Relaxed structures from a DFT study of an adlayer of atomic C on Rh(111)

They can include metastable forms and reference structures, such as a clean host or a free molecule. Learned potentials proposed many of the starting structures, and made any amorphous part.

A slab (C13Rh64), relaxed in rev-vdW-DF2 with the first 32 atoms held:
77
Lattice="10.7803 0 0 -5.3901 9.336 0 0 0 22.5" pbc="T T F"
Rh 0 1.556 6
Rh 2.695 1.556 6
Rh 5.39 1.556 6
Rh 8.085 1.556 6
Rh -1.347 3.89 6
Rh 1.347 3.89 6
Rh 4.043 3.89 6
Rh 6.738 3.89 6
Rh -2.695 6.224 6
Rh 0 6.224 6
Rh 2.695 6.224 6
Rh 5.39 6.224 6
Rh -4.043 8.558 6
Rh -1.348 8.558 6
Rh 1.348 8.558 6
Rh 4.043 8.558 6
Rh 1.347 0.778 8.2
Rh 4.043 0.778 8.2
Rh 6.738 0.778 8.2
Rh 9.433 0.778 8.2
Rh 0 3.112 8.2
Rh 2.695 3.112 8.2
Rh 5.39 3.112 8.2
Rh 8.085 3.112 8.2
Rh -1.347 5.446 8.2
Rh 1.347 5.446 8.2
Rh 4.043 5.446 8.2
Rh 6.738 5.446 8.2
Rh -2.695 7.78 8.2
Rh 0 7.78 8.2
Rh 2.695 7.78 8.2
Rh 5.39 7.78 8.2
Rh 5.394 0.005 10.345
Rh 8.087 0.005 10.343
Rh -0.003 4.664 10.343
Rh 2.706 4.663 10.347
Rh -1.35 6.996 10.345
Rh 4.052 6.995 10.347
Rh 1.352 2.336 10.361
Rh 4.052 2.336 10.362
Rh 6.741 2.335 10.371
Rh 9.431 2.335 10.363
Rh -2.694 4.665 10.371
Rh 5.396 4.665 10.373
Rh 1.354 6.998 10.382
Rh 6.741 6.993 10.362
Rh -2.689 9.333 10.363
Rh 5.391 9.331 10.361
Rh 1.341 3.861 12.616
Rh -1.378 8.575 12.616
Rh 4.064 8.578 12.616
Rh 5.38 1.543 12.725
Rh 8.084 1.546 12.728
Rh -0.003 1.558 12.734
Rh 2.683 1.553 12.734
Rh -1.34 3.896 12.728
Rh 4.025 3.89 12.736
Rh -2.689 6.24 12.725
Rh 0.022 6.242 12.687
Rh 2.668 6.24 12.692
Rh 5.382 6.239 12.736
Rh 1.344 8.53 12.687
Rh -4.046 8.57 12.734
Rh 6.733 3.893 12.792
C 1.336 0.785 13.847
C 0.114 4.719 13.793
C 2.562 4.716 13.793
C -1.251 7.087 13.793
C 3.934 7.093 13.793
C -0.026 9.21 13.793
C 2.708 9.212 13.793
C -1.254 2.28 13.875
C 3.93 2.272 13.877
C 6.727 2.287 13.903
C -2.659 4.701 13.903
C 5.337 4.699 13.909
C -4.046 7.13 13.877

A slab (C13Rh64), relaxed in rev-vdW-DF2 with the first 32 atoms held:
77
Lattice="10.7803 0 0 -5.3901 9.336 0 0 0 22.5" pbc="T T F"
Rh 0 1.556 6
Rh 2.695 1.556 6
Rh 5.39 1.556 6
Rh 8.085 1.556 6
Rh -1.347 3.89 6
Rh 1.347 3.89 6
Rh 4.043 3.89 6
Rh 6.738 3.89 6
Rh -2.695 6.224 6
Rh 0 6.224 6
Rh 2.695 6.224 6
Rh 5.39 6.224 6
Rh -4.043 8.558 6
Rh -1.348 8.558 6
Rh 1.348 8.558 6
Rh 4.043 8.558 6
Rh 1.347 0.778 8.2
Rh 4.043 0.778 8.2
Rh 6.738 0.778 8.2
Rh 9.433 0.778 8.2
Rh 0 3.112 8.2
Rh 2.695 3.112 8.2
Rh 5.39 3.112 8.2
Rh 8.085 3.112 8.2
Rh -1.347 5.446 8.2
Rh 1.347 5.446 8.2
Rh 4.043 5.446 8.2
Rh 6.738 5.446 8.2
Rh -2.695 7.78 8.2
Rh 0 7.78 8.2
Rh 2.695 7.78 8.2
Rh 5.39 7.78 8.2
Rh 0.002 0.001 10.343
Rh -1.343 2.329 10.342
Rh 6.739 2.333 10.343
Rh 4.047 6.999 10.343
Rh 2.703 0 10.367
Rh 1.353 2.331 10.364
Rh 4.04 2.328 10.353
Rh -2.679 4.662 10.378
Rh 0.008 4.667 10.368
Rh 2.692 4.664 10.353
Rh 5.389 4.662 10.374
Rh -4.037 7.01 10.376
Rh -1.34 7.002 10.363
Rh 1.346 6.997 10.353
Rh -0.002 9.332 10.354
Rh 2.694 9.331 10.374
Rh 4.01 8.561 12.641
Rh -0.017 1.547 12.686
Rh 8.066 1.53 12.65
Rh 5.401 1.575 12.66
Rh -1.371 3.882 12.697
Rh 4.06 3.906 12.677
Rh 6.746 3.893 12.732
Rh -2.708 6.218 12.738
Rh 0.002 6.237 12.733
Rh 2.712 6.232 12.657
Rh 5.391 6.236 12.733
Rh -4.064 8.544 12.695
Rh -1.342 8.558 12.728
Rh 1.367 8.577 12.695
Rh 2.693 1.554 12.781
Rh 1.342 3.895 12.769
C 5.462 0.015 13.827
C 9.328 2.334 13.802
C 4.084 2.429 13.836
C 6.807 2.399 13.835
C 2.783 4.673 13.832
C 6.706 5.435 13.846
C 4.125 7.044 13.831
C 1.393 7.076 13.83
C 5.334 9.254 13.799
C 1.302 2.319 13.909
C -0.128 4.65 13.858
C -1.469 6.941 13.887
C -2.786 9.243 13.86

A slab (C14Rh64), relaxed in rev-vdW-DF2 with the first 32 atoms held:
78
Lattice="10.7803 0 0 -5.3901 9.336 0 0 0 22.5" pbc="T T F"
Rh 0 1.556 6
Rh 2.695 1.556 6
Rh 5.39 1.556 6
Rh 8.085 1.556 6
Rh -1.347 3.89 6
Rh 1.347 3.89 6
Rh 4.043 3.89 6
Rh 6.738 3.89 6
Rh -2.695 6.224 6
Rh 0 6.224 6
Rh 2.695 6.224 6
Rh 5.39 6.224 6
Rh -4.043 8.558 6
Rh -1.348 8.558 6
Rh 1.348 8.558 6
Rh 4.043 8.558 6
Rh 1.347 0.778 8.2
Rh 4.043 0.778 8.2
Rh 6.738 0.778 8.2
Rh 9.433 0.778 8.2
Rh 0 3.112 8.2
Rh 2.695 3.112 8.2
Rh 5.39 3.112 8.2
Rh 8.085 3.112 8.2
Rh -1.347 5.446 8.2
Rh 1.347 5.446 8.2
Rh 4.043 5.446 8.2
Rh 6.738 5.446 8.2
Rh -2.695 7.78 8.2
Rh 0 7.78 8.2
Rh 2.695 7.78 8.2
Rh 5.39 7.78 8.2
Rh -1.346 2.33 10.342
Rh 1.353 2.329 10.343
Rh -1.348 7.001 10.336
Rh 1.355 7 10.338
Rh 4.047 2.339 10.354
Rh 6.742 2.338 10.355
Rh 0.005 4.658 10.363
Rh 2.708 4.666 10.359
Rh 5.396 4.666 10.378
Rh 8.081 4.666 10.361
Rh -4.041 6.999 10.36
Rh 4.049 6.999 10.362
Rh -5.386 9.327 10.364
Rh -2.695 9.333 10.359
Rh 0.006 9.334 10.381
Rh 2.705 9.332 10.362
Rh -0.008 6.19 12.609
Rh -0.003 1.535 12.671
Rh 5.387 1.533 12.688
Rh 2.674 1.577 12.68
Rh 8.102 1.581 12.684
Rh -1.323 3.912 12.684
Rh 1.316 3.91 12.679
Rh 2.674 6.245 12.68
Rh -2.682 6.251 12.679
Rh -1.317 8.578 12.695
Rh 1.308 8.575 12.696
Rh 4.029 3.891 12.781
Rh 6.741 3.895 12.79
Rh 5.387 6.226 12.77
Rh -4.024 8.565 12.76
Rh 4.017 8.563 12.776
C -1.323 2.424 13.828
C 1.31 2.421 13.824
C -2.594 4.683 13.838
C 2.578 4.678 13.84
C -1.235 7.035 13.795
C 1.215 7.029 13.79
C -0.004 0.013 13.891
C 2.828 0.009 13.858
C 7.932 0.014 13.855
C 4.089 2.245 13.855
C 6.674 2.245 13.857
C 5.378 4.647 13.944
C -4.008 6.998 13.902
C 3.989 6.991 13.907

A slab (C14Rh64), relaxed in rev-vdW-DF2 with the first 32 atoms held:
78
Lattice="10.7803 0 0 -5.3901 9.336 0 0 0 22.5" pbc="T T F"
Rh 0 1.556 6
Rh 2.695 1.556 6
Rh 5.39 1.556 6
Rh 8.085 1.556 6
Rh -1.347 3.89 6
Rh 1.347 3.89 6
Rh 4.043 3.89 6
Rh 6.738 3.89 6
Rh -2.695 6.224 6
Rh 0 6.224 6
Rh 2.695 6.224 6
Rh 5.39 6.224 6
Rh -4.043 8.558 6
Rh -1.348 8.558 6
Rh 1.348 8.558 6
Rh 4.043 8.558 6
Rh 1.347 0.778 8.2
Rh 4.043 0.778 8.2
Rh 6.738 0.778 8.2
Rh 9.433 0.778 8.2
Rh 0 3.112 8.2
Rh 2.695 3.112 8.2
Rh 5.39 3.112 8.2
Rh 8.085 3.112 8.2
Rh -1.347 5.446 8.2
Rh 1.347 5.446 8.2
Rh 4.043 5.446 8.2
Rh 6.738 5.446 8.2
Rh -2.695 7.78 8.2
Rh 0 7.78 8.2
Rh 2.695 7.78 8.2
Rh 5.39 7.78 8.2
Rh -1.345 2.344 10.349
Rh 1.35 2.336 10.346
Rh 4.044 2.344 10.347
Rh 6.74 2.345 10.35
Rh -5.38 9.33 10.347
Rh -2.7 9.33 10.346
Rh 8.1 0 10.351
Rh -2.694 4.666 10.381
Rh 0.004 4.667 10.373
Rh 2.699 4.668 10.37
Rh 5.398 4.666 10.378
Rh -4.039 6.993 10.368
Rh -1.35 6.992 10.353
Rh 1.35 6.997 10.354
Rh 4.052 6.993 10.354
Rh -0.008 9.335 10.352
Rh 5.35 1.501 12.639
Rh 8.111 1.503 12.648
Rh 1.345 8.634 12.586
Rh 4.02 8.565 12.648
Rh 0.014 1.55 12.663
Rh 2.669 1.548 12.66
Rh 0.012 6.26 12.723
Rh 2.675 6.255 12.723
Rh -1.337 8.568 12.653
Rh 6.73 3.833 12.802
Rh -1.352 3.879 12.778
Rh 1.342 3.911 12.753
Rh 4.034 3.878 12.759
Rh -2.692 6.215 12.768
Rh 5.379 6.213 12.771
Rh -4.048 8.542 12.754
C 6.724 2.074 13.773
C 4.09 2.227 13.83
C 9.364 2.22 13.84
C 1.34 7.342 13.812
C -2.604 9.306 13.838
C 5.279 9.306 13.833
C 1.338 2.318 13.851
C 5.391 4.649 13.929
C -0.02 4.737 13.893
C 2.7 4.732 13.895
C 8.056 4.653 13.93
C 6.73 7.001 13.943
C -1.316 7.118 13.866
C 3.994 7.117 13.864

A slab (C14Rh64), relaxed in rev-vdW-DF2 with the first 32 atoms held:
78
Lattice="10.7803 0 0 -5.3901 9.336 0 0 0 22.5" pbc="T T F"
Rh 0 1.556 6
Rh 2.695 1.556 6
Rh 5.39 1.556 6
Rh 8.085 1.556 6
Rh -1.347 3.89 6
Rh 1.347 3.89 6
Rh 4.043 3.89 6
Rh 6.738 3.89 6
Rh -2.695 6.224 6
Rh 0 6.224 6
Rh 2.695 6.224 6
Rh 5.39 6.224 6
Rh -4.043 8.558 6
Rh -1.348 8.558 6
Rh 1.348 8.558 6
Rh 4.043 8.558 6
Rh 1.347 0.778 8.2
Rh 4.043 0.778 8.2
Rh 6.738 0.778 8.2
Rh 9.433 0.778 8.2
Rh 0 3.112 8.2
Rh 2.695 3.112 8.2
Rh 5.39 3.112 8.2
Rh 8.085 3.112 8.2
Rh -1.347 5.446 8.2
Rh 1.347 5.446 8.2
Rh 4.043 5.446 8.2
Rh 6.738 5.446 8.2
Rh -2.695 7.78 8.2
Rh 0 7.78 8.2
Rh 2.695 7.78 8.2
Rh 5.39 7.78 8.2
Rh 1.35 2.34 10.342
Rh 6.741 2.332 10.33
Rh -1.337 6.996 10.348
Rh 4.038 6.996 10.342
Rh -1.337 2.339 10.354
Rh 4.039 2.34 10.356
Rh -2.683 4.669 10.356
Rh 0.008 4.67 10.389
Rh 2.693 4.669 10.39
Rh 5.383 4.669 10.356
Rh -4.04 7.013 10.362
Rh 1.35 6.994 10.389
Rh -5.371 9.325 10.367
Rh -2.703 9.329 10.362
Rh 0.006 9.325 10.356
Rh 2.696 9.324 10.354
Rh 0.003 1.471 12.626
Rh 2.682 1.475 12.626
Rh 5.39 1.562 12.644
Rh 8.079 1.559 12.634
Rh 6.733 3.887 12.644
Rh -2.771 6.277 12.621
Rh 5.454 6.276 12.627
Rh -1.431 8.597 12.621
Rh 4.117 8.598 12.626
Rh -1.361 3.882 12.813
Rh 1.343 3.854 12.811
Rh 4.047 3.887 12.815
Rh -0.035 6.244 12.849
Rh 2.724 6.245 12.811
Rh 1.347 8.573 12.815
Rh -4.046 8.56 13.401
C 1.339 2.13 13.764
C -1.267 2.214 13.801
C 3.945 2.217 13.802
C 6.734 2.336 13.796
C -2.758 4.807 13.794
C 5.442 4.81 13.802
C -1.544 7.115 13.768
C 4.215 7.111 13.763
C -0.153 9.321 13.795
C 2.84 9.326 13.801
C -0.006 4.663 13.947
C 2.683 4.675 13.938
C 1.349 7.009 13.948
C -4.049 8.562 15.046

A slab (C14Rh64), relaxed in rev-vdW-DF2 with the first 32 atoms held:
78
Lattice="10.7803 0 0 -5.3901 9.336 0 0 0 22.5" pbc="T T F"
Rh 0 1.556 6
Rh 2.695 1.556 6
Rh 5.39 1.556 6
Rh 8.085 1.556 6
Rh -1.347 3.89 6
Rh 1.347 3.89 6
Rh 4.043 3.89 6
Rh 6.738 3.89 6
Rh -2.695 6.224 6
Rh 0 6.224 6
Rh 2.695 6.224 6
Rh 5.39 6.224 6
Rh -4.043 8.558 6
Rh -1.348 8.558 6
Rh 1.348 8.558 6
Rh 4.043 8.558 6
Rh 1.347 0.778 8.2
Rh 4.043 0.778 8.2
Rh 6.738 0.778 8.2
Rh 9.433 0.778 8.2
Rh 0 3.112 8.2
Rh 2.695 3.112 8.2
Rh 5.39 3.112 8.2
Rh 8.085 3.112 8.2
Rh -1.347 5.446 8.2
Rh 1.347 5.446 8.2
Rh 4.043 5.446 8.2
Rh 6.738 5.446 8.2
Rh -2.695 7.78 8.2
Rh 0 7.78 8.2
Rh 2.695 7.78 8.2
Rh 5.39 7.78 8.2
Rh -0.001 0.006 10.346
Rh 8.095 0.006 10.345
Rh -1.345 2.333 10.305
Rh 1.342 2.332 10.346
Rh 6.749 2.333 10.344
Rh -2.689 4.658 10.344
Rh 0 4.657 10.346
Rh 4.047 2.332 10.358
Rh 2.7 4.665 10.358
Rh 5.392 4.667 10.354
Rh -4.039 6.999 10.358
Rh -1.343 6.998 10.353
Rh 1.354 6.998 10.359
Rh 4.047 6.999 10.357
Rh -2.692 9.334 10.356
Rh 0.006 9.334 10.353
Rh -0.005 1.558 12.663
Rh 8.056 1.558 12.661
Rh -1.365 3.913 12.662
Rh 1.323 3.901 12.718
Rh 6.725 3.896 12.711
Rh 4.02 8.572 12.716
Rh 2.683 1.555 12.759
Rh 5.37 1.557 12.761
Rh 4.023 3.886 12.818
Rh -2.708 6.239 12.76
Rh -0.028 6.245 12.756
Rh 2.662 6.242 12.826
Rh 5.383 6.242 12.818
Rh -4.049 8.568 12.758
Rh -1.365 8.567 12.796
Rh 1.315 8.57 12.756
C 9.414 2.343 13.732
C 4.028 0.816 13.943
C 1.181 0.873 13.894
C 6.876 0.872 13.898
C 2.568 3.141 13.907
C 5.483 3.143 13.907
C -1.361 5.278 13.898
C 6.756 5.349 13.906
C 1.286 5.35 13.912
C -2.737 7.773 13.943
C 0.01 7.774 13.948
C 2.747 7.879 13.911
C 5.3 7.875 13.906
C 4.025 5.455 13.952
